Relaxed crystal structures

Ag2CdSiO4 (Pc), relaxed in r2SCAN+rVV10:
{"group": "Pn", "cell": {"a": 6.936, "b": 5.863, "c": 5.434, "beta": 89.31}, "sites": [["Cd", "2a", 0.255, 0.2915, 0.99], ["Ag", "2a", 0.72, 0.2945, 0.9856], ["Ag", "2a", 0.0247, 0.7902, 0.9578], ["Si", "2a", 0.0056, 0.1978, 0.4879], ["O", "2a", 0.006, 0.1814, 0.7871], ["O", "2a", 0.9781, 0.9456, 0.3649], ["O", "2a", 0.2088, 0.3101, 0.3887], ["O", "2a", 0.8255, 0.3574, 0.3969]]}

Ag2CdGeS4 (Pna21), relaxed in r2SCAN+rVV10:
{"group": "Pna2_1", "cell": {"a": 13.747, "b": 7.981, "c": 6.613}, "sites": [["Ge", "4a", 0.0906, 0.2573, 0], ["Ag", "4a", 0.0761, 0.7581, -0.0036], ["Cd", "4a", 0.3426, 0.0125, 0.0076], ["Ag", "4a", 0.3406, 0.4998, 0.0172], ["S", "4a", 0.0917, 0.2539, 0.3356], ["S", "4a", 0.9398, 0.2413, 0.8801], ["S", "4a", 0.1656, 0.0256, 0.8932], ["S", "4a", 0.1651, 0.4876, 0.8901]]}

Ag2CdSi2P4 (I-4), relaxed in r2SCAN+rVV10:
{"group": "I-4", "cell": {"a": 5.917, "c": 10.448}, "sites": [["Cd", "2a", 0, 0, 0], ["Si", "2b", 0, 0, 0.5], ["Si", "2d", 0, 0.5, 0.75], ["Ag", "4f", 0, 0.5, 0.1221], ["P", "8g", 0.3168, 0.2392, 0.1192]]}

Cu2CdSi2P4 (I-4), relaxed in r2SCAN+rVV10:
{"group": "I-4", "cell": {"a": 5.568, "c": 11.052}, "sites": [["Cd", "2a", 0, 0, 0], ["Si", "2b", 0, 0, 0.5], ["Si", "2d", 0, 0.5, 0.75], ["Cu", "4f", 0, 0.5, 0.146], ["P", "8g", 0.3001, 0.2481, 0.1228]]}

Ag2CdGeS4 (Pc), relaxed in r2SCAN+rVV10:
{"group": "Pn", "cell": {"a": 7.984, "b": 6.871, "c": 6.612, "beta": 89.63}, "sites": [["Cd", "2a", 0.254, 0.3153, 0.007], ["Ag", "2a", 0.7408, 0.3183, 0.0193], ["Ag", "2a", -0.0052, 0.8476, 0.9962], ["Ge", "2a", -0.0014, 0.1811, 0.5008], ["S", "2a", -0.0044, 0.1838, 0.8364], ["S", "2a", 1.001, 0.8791, 0.38], ["S", "2a", 0.2286, 0.3312, 0.3898], ["S", "2a", 0.7668, 0.33, 0.395]]}
